Relaxed structures from a DFT study of the aqueous cleavage of the W-O bond of WO2(OH)-OWO2OH (a cluster model of WO3) by HO2⁻ (keeping its O-O bond); 3 further explicit waters

They can include metastable forms and fragments. Learned potentials proposed many of the starting structures.

The reactants' complex (9 H, 12 O and 2 W atoms, charge -1, singlet), relaxed in B3LYP-D4 in a continuum of water:
23
pbc="F F F"
O -0.726 2.085 -0.071
W -1.94 1.046 0.704
O -2.817 0.165 -0.548
O -3.076 2.057 1.575
O -1.116 -0.169 1.918
W 0.371 -1.337 2.139
O 1.849 -0.4 2.39
O 0.122 -2.37 3.53
O 0.574 -2.36 0.703
O 2.53 1.625 0.798
O 1.626 2.637 1.283
O 1.275 0.977 -1.591
O -1.758 -1.394 -2.488
O 0.681 -1.478 -1.721
H 2.331 0.848 1.396
H 0.676 -1.838 -0.769
H 0.782 2.449 0.797
H 0.45 1.387 -1.239
H 1.904 1.13 -0.847
H -2.201 -2.256 -2.457
H -2.202 -0.841 -1.793
H -0.297 -1.489 -2.044
H 0.961 -0.472 -1.666

The products' complex (9 H, 12 O and 2 W atoms, charge -1, singlet), relaxed in B3LYP-D4 in a continuum of water:
23
pbc="F F F"
O -2.389 0.096 1.486
W -1.165 -0.944 2.253
O -1.869 -1.802 3.609
O -0.577 -2.102 1.038
O 0.266 0.125 2.863
W 0.473 2.145 -0.703
O 1.378 1.59 -2.12
O 0.665 3.88 -0.606
O 1.208 1.366 0.72
O -1.669 2.14 0.12
O -1.353 1.593 -1.209
O -1.137 -1.292 -1.554
O 2.02 -1.287 0.208
O 1.308 -1.028 -2.216
H -1.937 1.309 0.664
H 0.69 0.67 2.137
H 1.403 -0.026 -2.316
H -1.002 -1.636 -0.637
H -1.402 -0.359 -1.422
H 1.208 -1.718 0.557
H 1.885 -0.341 0.449
H 0.291 -1.171 -2.052
H 1.702 -1.207 -1.269

An intermediate (9 H, 12 O and 2 W atoms, charge -1, singlet), relaxed in B3LYP-D4 in a continuum of water:
23
pbc="F F F"
O -2.174 -1.919 0.357
W -0.996 -1.121 1.402
O -1.475 -1.328 3.077
O 0.597 -1.864 1.146
O -0.913 0.731 0.968
W 0.255 1.907 -0.042
O 1.201 1.363 -1.408
O -0.22 3.565 -0.221
O 1.545 2.024 1.308
O -2.759 1.511 -1.011
O -1.424 1.406 -1.522
O 2.782 -0.251 1.707
O 1.31 -1.472 -1.583
O -1.337 -1.037 -2.2
H -2.672 1.116 -0.116
H 2.084 1.187 1.505
H -1.366 0.412 -1.848
H 3.081 -0.403 2.617
H 2.04 -0.887 1.567
H 1.144 -1.709 -0.645
H 1.444 -0.502 -1.552
H -0.381 -1.276 -2.087
H -1.766 -1.453 -1.42

An intermediate (9 H, 12 O and 2 W atoms, charge -1, singlet), relaxed in B3LYP-D4 in a continuum of water:
23
pbc="F F F"
O 0.514 -2.134 0.978
W -0.88 -1.21 1.556
O -2.119 -1.146 0.273
O -1.549 -1.985 2.985
O -0.382 0.557 1.948
W 0.75 1.971 1.155
O 2.08 1.907 0.025
O 0.205 3.604 1.4
O 1.882 1.704 2.71
O -1.86 1.631 -0.337
O -0.433 1.622 -0.503
O -1.605 -1.722 -2.297
O 2.193 -0.905 -0.838
O 0.301 -0.017 -2.307
H -2.07 0.675 -0.203
H 1.449 1.6 3.572
H -0.038 0.686 -1.635
H -1.302 -2.64 -2.383
H -1.855 -1.61 -1.34
H 1.66 -1.374 -0.15
H 2.402 -0.036 -0.44
H -0.436 -0.734 -2.365
H 1.096 -0.444 -1.805
